Relaxed structures from a DFT study of an adlayer of CH3C on Si-terminated Mo3Si(110)

They can include metastable forms and reference structures, such as a clean host or a free molecule. Learned potentials proposed many of the starting structures, and made any amorphous part.

A slab (C2H3Mo48Si24), relaxed in rev-vdW-DF2 with the first 32 atoms held:
77
Lattice="11.9807 0 0 -3.9936 11.2955 0 0 0 25" pbc="T T F"
Si 5.99 0 6
Si 9.984 1.412 6
Si 1.997 2.824 6
Si 5.99 4.236 6
Si -1.997 5.648 6
Si 1.997 7.06 6
Si 5.99 8.472 6
Si -1.997 9.884 6
Mo 0.499 0.706 6.865
Mo 3.494 0.706 6.865
Mo -0.499 3.53 6.865
Mo 8.486 3.53 6.865
Mo 4.493 6.354 6.865
Mo 7.488 6.354 6.865
Mo 0.499 9.178 6.865
Mo 3.494 9.178 6.865
Mo 7.987 0.706 7.729
Mo 5.99 2.118 7.729
Mo 3.994 3.53 7.729
Mo 1.997 4.942 7.729
Mo 0 6.354 7.729
Mo -1.997 7.766 7.729
Mo 7.987 9.178 7.729
Mo 5.99 10.589 7.729
Mo 1.498 2.118 8.594
Mo 10.483 2.118 8.594
Mo 6.489 4.942 8.594
Mo 9.485 4.942 8.594
Mo 2.496 7.766 8.594
Mo 5.491 7.766 8.594
Mo -1.498 10.589 8.594
Mo 1.498 10.589 8.594
Si 0.003 0.014 9.426
Si 3.987 1.4 9.437
Si 7.995 2.841 9.442
Si 0.001 4.225 9.438
Si 4 5.655 9.434
Si 7.98 7.043 9.441
Si 0.009 8.484 9.438
Si 3.986 9.874 9.437
Mo 9.423 0.623 10.323
Mo 6.549 0.792 10.318
Mo 5.427 3.452 10.318
Mo 2.555 3.607 10.32
Mo 1.448 6.281 10.336
Mo -1.432 6.424 10.317
Mo -2.556 9.086 10.315
Mo 6.552 9.265 10.316
Mo 1.982 0.683 11.131
Mo 3.99 7.769 11.139
Mo -0.003 2.126 11.159
Mo 9.979 3.532 11.175
Mo 7.985 4.941 11.169
Mo 5.994 6.359 11.171
Mo 2.005 9.204 11.16
Mo 0 10.594 11.161
Mo 4.432 2.061 12.109
Mo 7.527 2.198 12.107
Mo 0.502 4.852 12.143
Mo 3.511 5.076 12.142
Mo 8.446 7.701 12.108
Mo -0.473 7.85 12.086
Mo 4.441 10.526 12.109
Mo 7.529 10.654 12.104
Si 6.032 0.088 12.693
Si 9.933 1.348 12.691
Si 2.049 2.803 12.677
Si 5.917 4.191 12.704
Si -1.932 5.71 12.702
Si 1.926 7.092 12.739
Si 6.027 8.537 12.683
Si -2.051 9.83 12.688
C 2.058 5.403 13.634
C 1.992 5.199 15.126
H 2.123 4.131 15.372
H 1.021 5.515 15.545
H 2.786 5.758 15.646

A slab (C2H3Mo48Si24), relaxed in rev-vdW-DF2 with the first 32 atoms held:
77
Lattice="11.9807 0 0 -3.9936 11.2955 0 0 0 25" pbc="T T F"
Si 5.99 0 6
Si 9.984 1.412 6
Si 1.997 2.824 6
Si 5.99 4.236 6
Si -1.997 5.648 6
Si 1.997 7.06 6
Si 5.99 8.472 6
Si -1.997 9.884 6
Mo 0.499 0.706 6.865
Mo 3.494 0.706 6.865
Mo -0.499 3.53 6.865
Mo 8.486 3.53 6.865
Mo 4.493 6.354 6.865
Mo 7.488 6.354 6.865
Mo 0.499 9.178 6.865
Mo 3.494 9.178 6.865
Mo 7.987 0.706 7.729
Mo 5.99 2.118 7.729
Mo 3.994 3.53 7.729
Mo 1.997 4.942 7.729
Mo 0 6.354 7.729
Mo -1.997 7.766 7.729
Mo 7.987 9.178 7.729
Mo 5.99 10.589 7.729
Mo 1.498 2.118 8.594
Mo 10.483 2.118 8.594
Mo 6.489 4.942 8.594
Mo 9.485 4.942 8.594
Mo 2.496 7.766 8.594
Mo 5.491 7.766 8.594
Mo -1.498 10.589 8.594
Mo 1.498 10.589 8.594
Si 0.009 0.013 9.438
Si 3.985 1.402 9.437
Si 7.989 2.838 9.426
Si -0.007 4.224 9.437
Si 4.001 5.665 9.442
Si 7.988 7.049 9.438
Si 0.006 8.478 9.435
Si 3.986 9.867 9.441
Mo 9.425 0.614 10.315
Mo 6.552 0.793 10.316
Mo 5.429 3.447 10.323
Mo 2.555 3.615 10.319
Mo 1.433 6.276 10.318
Mo -1.438 6.431 10.32
Mo -2.546 9.105 10.336
Mo 6.554 9.248 10.317
Mo 9.969 3.507 11.131
Mo -0.003 10.592 11.14
Mo 2.005 0.732 11.16
Mo 0 2.123 11.161
Mo 7.983 4.95 11.159
Mo 5.985 6.356 11.174
Mo 3.991 7.765 11.169
Mo 2 9.182 11.171
Mo 4.441 2.054 12.109
Mo 7.528 2.182 12.104
Mo 0.438 4.885 12.109
Mo 3.533 5.022 12.107
Mo 8.489 7.676 12.142
Mo -0.484 7.9 12.144
Mo 4.452 10.525 12.108
Mo 7.514 10.674 12.086
Si 6.027 0.066 12.683
Si 9.93 1.359 12.688
Si 2.038 2.912 12.693
Si 5.939 4.172 12.691
Si -1.946 5.626 12.677
Si 1.922 7.015 12.704
Si 6.055 8.534 12.702
Si -2.067 9.917 12.739
C -1.938 8.229 13.635
C -2.013 8.025 15.127
H -1.908 6.954 15.372
H 9.004 8.363 15.542
H -1.207 8.565 15.651

A slab (C2H3Mo48Si24), relaxed in rev-vdW-DF2 with the first 32 atoms held:
77
Lattice="11.9807 0 0 -3.9936 11.2955 0 0 0 25" pbc="T T F"
Si 5.99 0 6
Si 9.984 1.412 6
Si 1.997 2.824 6
Si 5.99 4.236 6
Si -1.997 5.648 6
Si 1.997 7.06 6
Si 5.99 8.472 6
Si -1.997 9.884 6
Mo 0.499 0.706 6.865
Mo 3.494 0.706 6.865
Mo -0.499 3.53 6.865
Mo 8.486 3.53 6.865
Mo 4.493 6.354 6.865
Mo 7.488 6.354 6.865
Mo 0.499 9.178 6.865
Mo 3.494 9.178 6.865
Mo 7.987 0.706 7.729
Mo 5.99 2.118 7.729
Mo 3.994 3.53 7.729
Mo 1.997 4.942 7.729
Mo 0 6.354 7.729
Mo -1.997 7.766 7.729
Mo 7.987 9.178 7.729
Mo 5.99 10.589 7.729
Mo 1.498 2.118 8.594
Mo 10.483 2.118 8.594
Mo 6.489 4.942 8.594
Mo 9.485 4.942 8.594
Mo 2.496 7.766 8.594
Mo 5.491 7.766 8.594
Mo -1.498 10.589 8.594
Mo 1.498 10.589 8.594
Si 0 0.012 9.434
Si 3.983 1.4 9.432
Si 8.012 2.836 9.446
Si 4.004 5.658 9.434
Si 7.983 7.05 9.437
Si -0.001 8.481 9.432
Si 3.985 9.871 9.431
Si -0.028 4.218 9.472
Mo 9.419 0.627 10.312
Mo 6.548 0.794 10.316
Mo 5.431 3.44 10.317
Mo 2.544 3.617 10.316
Mo 1.445 6.291 10.289
Mo -2.562 9.102 10.311
Mo 6.545 9.263 10.32
Mo -1.437 6.421 10.36
Mo 7.963 4.929 11.127
Mo 2.001 0.691 11.156
Mo 0.014 2.088 11.15
Mo 5.984 6.354 11.155
Mo 3.989 7.764 11.162
Mo 1.999 9.18 11.152
Mo 0.008 10.597 11.153
Mo 9.98 3.526 11.283
Mo 4.44 2.054 12.098
Mo 7.514 2.172 12.12
Mo 0.48 4.843 12.13
Mo 3.525 5.004 12.098
Mo 8.426 7.723 12.114
Mo -0.42 7.883 12.073
Mo 4.431 10.506 12.1
Mo 7.533 10.648 12.113
Si 6.034 0.065 12.685
Si 9.909 1.287 12.685
Si 2.048 2.86 12.697
Si 5.953 4.179 12.687
Si 1.942 6.99 12.692
Si 6.027 8.532 12.693
Si -2.042 9.822 12.684
Si -2.004 5.833 12.775
C -1.23 4.237 13.245
H -0.585 2.691 14.629
C -1.166 3.631 14.624
H 9.804 3.408 15.013
H -0.681 4.316 15.34

A slab (C8H12Mo48Si24), relaxed in rev-vdW-DF2 with the first 32 atoms held:
92
Lattice="11.9807 0 0 -3.9936 11.2955 0 0 0 25" pbc="T T F"
Si 5.99 0 6
Si 9.984 1.412 6
Si 1.997 2.824 6
Si 5.99 4.236 6
Si -1.997 5.648 6
Si 1.997 7.06 6
Si 5.99 8.472 6
Si -1.997 9.884 6
Mo 0.499 0.706 6.865
Mo 3.494 0.706 6.865
Mo -0.499 3.53 6.865
Mo 8.486 3.53 6.865
Mo 4.493 6.354 6.865
Mo 7.488 6.354 6.865
Mo 0.499 9.178 6.865
Mo 3.494 9.178 6.865
Mo 7.987 0.706 7.729
Mo 5.99 2.118 7.729
Mo 3.994 3.53 7.729
Mo 1.997 4.942 7.729
Mo 0 6.354 7.729
Mo -1.997 7.766 7.729
Mo 7.987 9.178 7.729
Mo 5.99 10.589 7.729
Mo 1.498 2.118 8.594
Mo 10.483 2.118 8.594
Mo 6.489 4.942 8.594
Mo 9.485 4.942 8.594
Mo 2.496 7.766 8.594
Mo 5.491 7.766 8.594
Mo -1.498 10.589 8.594
Mo 1.498 10.589 8.594
Si -0.001 0.01 9.432
Si 3.999 1.403 9.44
Si 7.986 2.834 9.432
Si 0.005 4.227 9.44
Si 3.993 5.658 9.432
Si 7.992 7.051 9.44
Si -0.001 8.481 9.432
Si 3.999 9.875 9.44
Mo 9.427 0.634 10.338
Mo 6.559 0.773 10.313
Mo 5.434 3.458 10.338
Mo 2.565 3.597 10.313
Mo 1.44 6.282 10.338
Mo -1.428 6.421 10.313
Mo -2.553 9.106 10.338
Mo 6.559 9.245 10.313
Mo -0.005 2.135 11.139
Mo 7.982 4.959 11.139
Mo 3.989 7.783 11.139
Mo -0.005 10.607 11.139
Mo 1.987 0.714 11.15
Mo 9.974 3.537 11.15
Mo 5.98 6.361 11.15
Mo 1.987 9.185 11.15
Mo 7.461 2.277 12.142
Mo 3.467 5.1 12.141
Mo -0.526 7.925 12.142
Mo 7.461 10.748 12.141
Mo 4.476 2.041 12.152
Mo 0.482 4.866 12.152
Mo 8.47 7.689 12.152
Mo 4.476 10.513 12.152
Si 6.054 0.003 12.691
Si 9.871 1.48 12.749
Si 2.061 2.826 12.691
Si 5.877 4.303 12.749
Si -1.933 5.65 12.69
Si 1.884 7.128 12.749
Si 6.054 8.474 12.69
Si -2.11 9.951 12.749
C 6.028 2.621 13.645
C 2.033 5.445 13.645
C -1.96 8.268 13.645
C 6.028 11.093 13.644
C 5.965 2.437 15.14
C 1.972 5.261 15.14
C -2.022 8.085 15.14
C 5.966 10.91 15.139
H 6.062 1.368 15.396
H 2.062 4.19 15.395
H -1.924 7.016 15.397
H 6.058 9.839 15.395
H 10.778 0.149 15.65
H 5.007 2.789 15.559
H 1.017 5.618 15.561
H 2.792 5.794 15.65
H -2.98 8.437 15.559
H -1.207 8.625 15.65
H 5.01 11.266 15.56
H 6.78 2.977 15.651

A slab (C8H12Mo48Si24), relaxed in rev-vdW-DF2 with the first 32 atoms held:
92
Lattice="11.9807 0 0 -3.9936 11.2955 0 0 0 25" pbc="T T F"
Si 5.99 0 6
Si 9.984 1.412 6
Si 1.997 2.824 6
Si 5.99 4.236 6
Si -1.997 5.648 6
Si 1.997 7.06 6
Si 5.99 8.472 6
Si -1.997 9.884 6
Mo 0.499 0.706 6.865
Mo 3.494 0.706 6.865
Mo -0.499 3.53 6.865
Mo 8.486 3.53 6.865
Mo 4.493 6.354 6.865
Mo 7.488 6.354 6.865
Mo 0.499 9.178 6.865
Mo 3.494 9.178 6.865
Mo 7.987 0.706 7.729
Mo 5.99 2.118 7.729
Mo 3.994 3.53 7.729
Mo 1.997 4.942 7.729
Mo 0 6.354 7.729
Mo -1.997 7.766 7.729
Mo 7.987 9.178 7.729
Mo 5.99 10.589 7.729
Mo 1.498 2.118 8.594
Mo 10.483 2.118 8.594
Mo 6.489 4.942 8.594
Mo 9.485 4.942 8.594
Mo 2.496 7.766 8.594
Mo 5.491 7.766 8.594
Mo -1.498 10.589 8.594
Mo 1.498 10.589 8.594
Si -0.003 0.009 9.424
Si 3.997 1.403 9.424
Si 7.986 2.833 9.444
Si 0.002 4.227 9.444
Si 3.99 5.656 9.424
Si 7.99 7.051 9.424
Si -0.001 8.48 9.443
Si 3.995 9.875 9.444
Mo 9.431 0.647 10.335
Mo 6.544 0.765 10.336
Mo 5.423 3.449 10.315
Mo 2.564 3.611 10.315
Mo 1.443 6.294 10.335
Mo -1.444 6.413 10.335
Mo -2.564 9.097 10.315
Mo 6.557 9.259 10.315
Mo 1.997 0.706 11.11
Mo 0.001 2.124 11.139
Mo 7.987 4.935 11.139
Mo 5.99 6.354 11.11
Mo 3.994 7.772 11.138
Mo 0 10.583 11.138
Mo 9.984 3.53 11.197
Mo 1.997 9.177 11.197
Mo 7.467 2.238 12.133
Mo 0.52 4.821 12.133
Mo -0.52 7.886 12.132
Mo 4.513 10.469 12.132
Mo 4.469 1.995 12.151
Mo 3.518 5.064 12.152
Mo 8.463 7.643 12.151
Mo 7.511 10.712 12.152
Si 6.083 0 12.748
Si 9.89 1.411 12.747
Si 2.08 2.783 12.693
Si 5.907 4.277 12.692
Si -1.903 5.648 12.748
Si 1.904 7.059 12.748
Si 6.074 8.43 12.693
Si -2.08 9.925 12.692
C 5.933 1.703 13.641
C 2.054 5.355 13.641
C -2.053 7.351 13.641
C 6.048 11.002 13.641
C 5.996 1.891 15.136
C 1.991 5.167 15.136
C -1.99 7.54 15.136
C 5.984 10.813 15.136
H 5.834 2.953 15.39
H 2.151 4.104 15.389
H -2.154 8.602 15.39
H 6.145 9.75 15.387
H 6.975 1.6 15.553
H 1.012 5.459 15.553
H -1.01 7.251 15.553
H 5.004 11.103 15.553
H 10.756 0.101 15.654
H 5.217 1.306 15.653
H 2.771 5.75 15.653
H 9.212 6.954 15.653

A slab (C8H12Mo48Si24), relaxed in rev-vdW-DF2 with the first 32 atoms held:
92
Lattice="11.9807 0 0 -3.9936 11.2955 0 0 0 25" pbc="T T F"
Si 5.99 0 6
Si 9.984 1.412 6
Si 1.997 2.824 6
Si 5.99 4.236 6
Si -1.997 5.648 6
Si 1.997 7.06 6
Si 5.99 8.472 6
Si -1.997 9.884 6
Mo 0.499 0.706 6.865
Mo 3.494 0.706 6.865
Mo -0.499 3.53 6.865
Mo 8.486 3.53 6.865
Mo 4.493 6.354 6.865
Mo 7.488 6.354 6.865
Mo 0.499 9.178 6.865
Mo 3.494 9.178 6.865
Mo 7.987 0.706 7.729
Mo 5.99 2.118 7.729
Mo 3.994 3.53 7.729
Mo 1.997 4.942 7.729
Mo 0 6.354 7.729
Mo -1.997 7.766 7.729
Mo 7.987 9.178 7.729
Mo 5.99 10.589 7.729
Mo 1.498 2.118 8.594
Mo 10.483 2.118 8.594
Mo 6.489 4.942 8.594
Mo 9.485 4.942 8.594
Mo 2.496 7.766 8.594
Mo 5.491 7.766 8.594
Mo -1.498 10.589 8.594
Mo 1.498 10.589 8.594
Si -0.003 0.01 9.427
Si 4.005 1.399 9.429
Si 7.993 2.828 9.442
Si 0.001 4.224 9.442
Si 3.993 5.656 9.429
Si 7.984 7.055 9.433
Si -0.009 8.484 9.433
Si 3.998 9.878 9.442
Mo 9.43 0.643 10.338
Mo 6.556 0.772 10.319
Mo 5.433 3.457 10.332
Mo 2.565 3.604 10.315
Mo 1.442 6.286 10.335
Mo -1.443 6.413 10.331
Mo -2.564 9.097 10.321
Mo 6.557 9.251 10.314
Mo 1.994 0.71 11.114
Mo -0.003 2.128 11.141
Mo 7.985 4.947 11.119
Mo 5.984 6.355 11.146
Mo 3.992 7.779 11.135
Mo 9.98 3.539 11.192
Mo 1.988 9.179 11.155
Mo -0.005 10.593 11.154
Mo 7.476 2.274 12.142
Mo 0.521 4.837 12.133
Mo 3.474 5.09 12.142
Mo -0.536 7.886 12.13
Mo 4.474 10.497 12.148
Mo 7.504 10.723 12.148
Mo 4.488 2.043 12.152
Mo 8.45 7.643 12.153
Si 9.885 1.432 12.749
Si 2.078 2.786 12.69
Si 5.889 4.297 12.747
Si -1.912 5.652 12.747
Si 6.057 8.467 12.693
Si -2.09 9.931 12.696
Si 2.068 11.293 12.696
Si 1.888 7.111 12.75
C 6.047 2.614 13.646
C 2.039 5.426 13.647
C -2.079 7.348 13.645
C 6.043 11.025 13.637
C 5.975 2.429 15.14
C 1.978 5.23 15.139
C -2 7.545 15.137
C 5.981 10.844 15.134
H 6.066 1.359 15.395
H 2.089 4.159 15.384
H -2.162 8.608 15.387
H 6.099 9.777 15.393
H -1.016 7.259 15.547
H 10.779 0.104 15.644
H 5.018 2.785 15.557
H 1.018 5.566 15.566
H 5.015 11.177 15.551
H 6.792 2.963 15.656
H 2.788 5.772 15.656
H 9.209 6.96 15.665

A slab (C8H12Mo48Si24), relaxed in rev-vdW-DF2 with the first 32 atoms held:
92
Lattice="11.9807 0 0 -3.9936 11.2955 0 0 0 25" pbc="T T F"
Si 5.99 0 6
Si 9.984 1.412 6
Si 1.997 2.824 6
Si 5.99 4.236 6
Si -1.997 5.648 6
Si 1.997 7.06 6
Si 5.99 8.472 6
Si -1.997 9.884 6
Mo 0.499 0.706 6.865
Mo 3.494 0.706 6.865
Mo -0.499 3.53 6.865
Mo 8.486 3.53 6.865
Mo 4.493 6.354 6.865
Mo 7.488 6.354 6.865
Mo 0.499 9.178 6.865
Mo 3.494 9.178 6.865
Mo 7.987 0.706 7.729
Mo 5.99 2.118 7.729
Mo 3.994 3.53 7.729
Mo 1.997 4.942 7.729
Mo 0 6.354 7.729
Mo -1.997 7.766 7.729
Mo 7.987 9.178 7.729
Mo 5.99 10.589 7.729
Mo 1.498 2.118 8.594
Mo 10.483 2.118 8.594
Mo 6.489 4.942 8.594
Mo 9.485 4.942 8.594
Mo 2.496 7.766 8.594
Mo 5.491 7.766 8.594
Mo -1.498 10.589 8.594
Mo 1.498 10.589 8.594
Si 11.968 0.011 9.431
Si 4.006 1.401 9.431
Si 7.992 2.828 9.435
Si 0.008 4.221 9.43
Si 3.999 5.653 9.439
Si 7.981 7.055 9.439
Si -0.008 8.486 9.43
Si 3.989 9.88 9.436
Mo 9.418 0.634 10.32
Mo 6.556 0.778 10.32
Mo 5.436 3.465 10.332
Mo 2.562 3.604 10.321
Mo 1.44 6.287 10.331
Mo -1.44 6.42 10.33
Mo -2.562 9.103 10.321
Mo 6.545 9.242 10.332
Mo 1.997 0.706 11.116
Mo 7.985 4.941 11.118
Mo 3.995 7.767 11.118
Mo 0.001 2.115 11.155
Mo 9.988 3.536 11.154
Mo 5.99 6.354 11.184
Mo 1.993 9.172 11.154
Mo -0.001 10.592 11.155
Mo 4.487 2.028 12.147
Mo 7.517 2.252 12.149
Mo 0.537 4.837 12.132
Mo 3.49 5.089 12.141
Mo 8.491 7.619 12.142
Mo -0.537 7.871 12.132
Mo 4.464 10.456 12.15
Mo 7.493 10.679 12.147
Si 9.908 1.421 12.696
Si 2.086 2.78 12.697
Si 5.903 4.252 12.748
Si -1.896 5.605 12.749
Si 1.896 7.102 12.749
Si 6.078 8.455 12.747
Si -2.086 9.928 12.697
Si 2.073 11.287 12.696
C 6.063 2.553 13.64
C 2.062 5.42 13.648
C -2.062 7.286 13.648
C 5.918 10.153 13.64
C 5.987 2.37 15.135
C 1.994 5.22 15.14
C -1.99 7.486 15.14
C 5.996 10.336 15.136
H 9.864 0.106 15.395
H 6.122 1.306 15.395
H 2.127 4.151 15.382
H -2.129 8.554 15.384
H 5.012 2.686 15.543
H 6.967 10.011 15.544
H 1.022 5.531 15.56
H -1.016 7.18 15.557
H 6.776 2.939 15.653
H 2.786 5.78 15.664
H 9.202 6.921 15.666
H 5.2 9.774 15.653

A slab (C12H18Mo48Si24), relaxed in rev-vdW-DF2 with the first 32 atoms held:
102
Lattice="11.9807 0 0 -3.9936 11.2955 0 0 0 25" pbc="T T F"
Si 5.99 0 6
Si 9.984 1.412 6
Si 1.997 2.824 6
Si 5.99 4.236 6
Si -1.997 5.648 6
Si 1.997 7.06 6
Si 5.99 8.472 6
Si -1.997 9.884 6
Mo 0.499 0.706 6.865
Mo 3.494 0.706 6.865
Mo -0.499 3.53 6.865
Mo 8.486 3.53 6.865
Mo 4.493 6.354 6.865
Mo 7.488 6.354 6.865
Mo 0.499 9.178 6.865
Mo 3.494 9.178 6.865
Mo 7.987 0.706 7.729
Mo 5.99 2.118 7.729
Mo 3.994 3.53 7.729
Mo 1.997 4.942 7.729
Mo 0 6.354 7.729
Mo -1.997 7.766 7.729
Mo 7.987 9.178 7.729
Mo 5.99 10.589 7.729
Mo 1.498 2.118 8.594
Mo 10.483 2.118 8.594
Mo 6.489 4.942 8.594
Mo 9.485 4.942 8.594
Mo 2.496 7.766 8.594
Mo 5.491 7.766 8.594
Mo -1.498 10.589 8.594
Mo 1.498 10.589 8.594
Si 0 0.008 9.428
Si 4.006 1.415 9.416
Si -0.013 4.226 9.428
Si 3.994 5.656 9.428
Si 8 7.062 9.416
Si 3.98 9.874 9.428
Si 7.999 2.829 9.476
Si 0.012 8.477 9.476
Mo 6.541 0.745 10.315
Mo 5.452 3.449 10.321
Mo 2.569 3.595 10.313
Mo -1.446 6.393 10.315
Mo -2.535 9.097 10.321
Mo 6.563 9.242 10.313
Mo 9.424 0.653 10.355
Mo 1.437 6.3 10.355
Mo 2.021 0.726 11.12
Mo 0.035 2.122 11.13
Mo 7.994 4.96 11.123
Mo 6.015 6.374 11.121
Mo 4.028 7.769 11.13
Mo 0.007 10.607 11.122
Mo 9.986 3.496 11.319
Mo 1.999 9.144 11.319
Mo 4.507 1.973 12.148
Mo 0.485 4.746 12.088
Mo 3.609 5.01 12.108
Mo 8.501 7.621 12.148
Mo 4.478 10.394 12.087
Mo 7.603 10.658 12.108
Mo 7.47 2.242 12.188
Mo -0.517 7.89 12.187
Si 2.148 2.881 12.748
Si 5.977 4.287 12.711
Si -1.851 5.642 12.736
Si 6.141 8.529 12.748
Si -2.01 9.935 12.711
Si 2.143 11.29 12.736
Si 9.989 1.149 12.776
Si 2.002 6.796 12.776
C 9.18 2.672 13.35
C 1.192 8.32 13.35
C 1.973 4.827 13.603
C 5.965 10.473 13.603
C 5.876 1.615 13.68
C -2.111 7.263 13.68
C 9.247 3.345 14.697
H 8.661 4.282 14.714
C 1.26 8.992 14.697
H 0.673 9.929 14.714
H 10.285 3.585 14.996
H 2.298 9.232 14.996
C 1.988 4.798 15.123
C 5.98 10.446 15.123
C 5.889 1.79 15.173
C -2.097 7.438 15.173
H 5.805 2.861 15.429
H -2.18 8.51 15.428
H 9.826 0.166 15.53
H 8.818 2.691 15.478
H 1.171 4.178 15.528
H 2.943 4.411 15.514
H 1.859 5.815 15.532
H 0.831 8.339 15.478
H 5.173 9.813 15.527
H 6.941 10.077 15.516
H 5.038 1.268 15.646
H 6.816 1.411 15.636
H 9.033 6.918 15.647
H -1.17 7.059 15.635

A slab (C12H18Mo48Si24), relaxed in rev-vdW-DF2 with the first 32 atoms held:
102
Lattice="11.9807 0 0 -3.9936 11.2955 0 0 0 25" pbc="T T F"
Si 5.99 0 6
Si 9.984 1.412 6
Si 1.997 2.824 6
Si 5.99 4.236 6
Si -1.997 5.648 6
Si 1.997 7.06 6
Si 5.99 8.472 6
Si -1.997 9.884 6
Mo 0.499 0.706 6.865
Mo 3.494 0.706 6.865
Mo -0.499 3.53 6.865
Mo 8.486 3.53 6.865
Mo 4.493 6.354 6.865
Mo 7.488 6.354 6.865
Mo 0.499 9.178 6.865
Mo 3.494 9.178 6.865
Mo 7.987 0.706 7.729
Mo 5.99 2.118 7.729
Mo 3.994 3.53 7.729
Mo 1.997 4.942 7.729
Mo 0 6.354 7.729
Mo -1.997 7.766 7.729
Mo 7.987 9.178 7.729
Mo 5.99 10.589 7.729
Mo 1.498 2.118 8.594
Mo 10.483 2.118 8.594
Mo 6.489 4.942 8.594
Mo 9.485 4.942 8.594
Mo 2.496 7.766 8.594
Mo 5.491 7.766 8.594
Mo -1.498 10.589 8.594
Mo 1.498 10.589 8.594
Si -0.002 0.004 9.419
Si 3.999 1.413 9.42
Si -0.017 4.233 9.448
Si 7.995 7.058 9.423
Si -0.004 8.468 9.438
Si 4 9.868 9.421
Si 7.994 2.835 9.474
Si 3.995 5.673 9.477
Mo 9.414 0.659 10.35
Mo 6.534 0.763 10.32
Mo 5.43 3.468 10.327
Mo 2.534 3.584 10.316
Mo -1.445 6.408 10.326
Mo -2.551 9.104 10.309
Mo 6.552 9.242 10.308
Mo 1.461 6.281 10.357
Mo 2.018 0.705 11.127
Mo 0.01 2.109 11.1
Mo 7.993 4.952 11.128
Mo 6.038 6.363 11.128
Mo 2.01 9.192 11.118
Mo 0.011 10.581 11.117
Mo 9.985 3.488 11.323
Mo 4.017 7.768 11.273
Mo 4.52 1.974 12.131
Mo 0.533 4.757 12.139
Mo -0.504 7.868 12.138
Mo 4.471 10.417 12.091
Mo 7.599 10.677 12.098
Mo 7.457 2.233 12.189
Mo 3.539 4.987 12.202
Mo 8.501 7.627 12.161
Si 2.091 2.71 12.739
Si 5.95 4.288 12.734
Si -1.85 5.629 12.73
Si 6.187 8.578 12.743
Si -2.02 9.898 12.686
Si 9.987 1.157 12.773
Si 1.815 7.085 12.767
Si 2.1 11.223 12.754
C 3.576 6.851 13.248
C 9.169 2.671 13.352
C 5.961 10.48 13.607
C 5.893 1.589 13.659
C 1.933 4.333 13.661
C -2.092 7.254 13.669
H 5.253 6.966 14.619
C 4.155 7.108 14.613
C 9.222 3.336 14.704
H 8.631 4.27 14.722
H 10.256 3.579 15.013
H 3.946 8.139 14.953
C 6.02 10.488 15.126
C 5.877 1.774 15.152
C 1.86 4.52 15.153
C -1.982 7.431 15.16
H 5.812 2.85 15.398
H 1.733 5.586 15.409
H 3.745 6.418 15.368
H -2.096 8.497 15.425
H 9.971 0.226 15.513
H 8.79 2.675 15.477
H 6.959 10.046 15.5
H 5.009 1.274 15.614
H 6.788 1.38 15.633
H 0.997 3.983 15.583
H -1.007 7.097 15.553
H 5.176 9.938 15.573
H 2.769 4.157 15.663
H 9.207 6.872 15.689

A slab (C12H18Mo48Si24), relaxed in rev-vdW-DF2 with the first 32 atoms held:
102
Lattice="11.9807 0 0 -3.9936 11.2955 0 0 0 25" pbc="T T F"
Si 5.99 0 6
Si 9.984 1.412 6
Si 1.997 2.824 6
Si 5.99 4.236 6
Si -1.997 5.648 6
Si 1.997 7.06 6
Si 5.99 8.472 6
Si -1.997 9.884 6
Mo 0.499 0.706 6.865
Mo 3.494 0.706 6.865
Mo -0.499 3.53 6.865
Mo 8.486 3.53 6.865
Mo 4.493 6.354 6.865
Mo 7.488 6.354 6.865
Mo 0.499 9.178 6.865
Mo 3.494 9.178 6.865
Mo 7.987 0.706 7.729
Mo 5.99 2.118 7.729
Mo 3.994 3.53 7.729
Mo 1.997 4.942 7.729
Mo 0 6.354 7.729
Mo -1.997 7.766 7.729
Mo 7.987 9.178 7.729
Mo 5.99 10.589 7.729
Mo 1.498 2.118 8.594
Mo 10.483 2.118 8.594
Mo 6.489 4.942 8.594
Mo 9.485 4.942 8.594
Mo 2.496 7.766 8.594
Mo 5.491 7.766 8.594
Mo -1.498 10.589 8.594
Mo 1.498 10.589 8.594
Si 3.993 1.404 9.428
Si 8 2.834 9.428
Si 3.981 5.645 9.416
Si 7.987 7.052 9.428
Si 0.013 8.482 9.428
Si 7.975 11.293 9.416
Si -0.012 4.23 9.476
Si 3.982 9.878 9.476
Mo 9.433 0.667 10.315
Mo 5.418 3.465 10.313
Mo 2.536 3.611 10.321
Mo 1.446 6.314 10.315
Mo -2.569 9.113 10.313
Mo 6.529 9.259 10.321
Mo 6.55 0.759 10.355
Mo -1.437 6.407 10.355
Mo 1.973 0.686 11.121
Mo -0.007 2.1 11.123
Mo 7.952 4.938 11.13
Mo 5.966 6.334 11.121
Mo 3.987 7.748 11.123
Mo -0.035 10.586 11.13
Mo 9.982 3.564 11.319
Mo 1.995 9.211 11.319
Mo 4.378 2.05 12.108
Mo 7.502 2.313 12.088
Mo 3.48 5.087 12.149
Mo 8.371 7.698 12.108
Mo -0.485 7.961 12.087
Mo 7.474 10.734 12.149
Mo 0.518 4.818 12.187
Mo 4.511 10.466 12.187
Si 9.838 1.418 12.736
Si 2.01 2.772 12.711
Si 5.839 4.178 12.748
Si 1.851 7.065 12.736
Si 6.004 8.421 12.711
Si -2.148 9.826 12.748
Si 5.985 0.263 12.776
Si -2.002 5.911 12.775
C -1.193 4.387 13.349
C 2.801 10.035 13.349
C 6.015 2.234 13.603
C -1.974 7.881 13.603
C 2.111 5.445 13.68
C 6.105 11.093 13.68
H -0.672 2.779 14.714
C -1.26 3.715 14.697
H 3.32 8.426 14.713
C 2.734 9.363 14.697
H 9.683 3.473 14.995
H 1.697 9.123 14.997
C 6.001 2.261 15.123
C -1.986 7.91 15.123
C 2.097 5.271 15.173
C 6.091 10.92 15.173
H 2.181 4.199 15.429
H 6.172 9.848 15.43
H 6.151 1.246 15.53
H 5.039 2.628 15.517
H 6.806 2.896 15.527
H -0.833 4.369 15.477
H -1.9 6.888 15.532
H -2.924 8.336 15.515
H -1.144 8.496 15.527
H 3.164 10.016 15.477
H 9.158 0.006 15.635
H 10.937 0.143 15.646
H 1.169 5.649 15.635
H 2.947 5.792 15.647
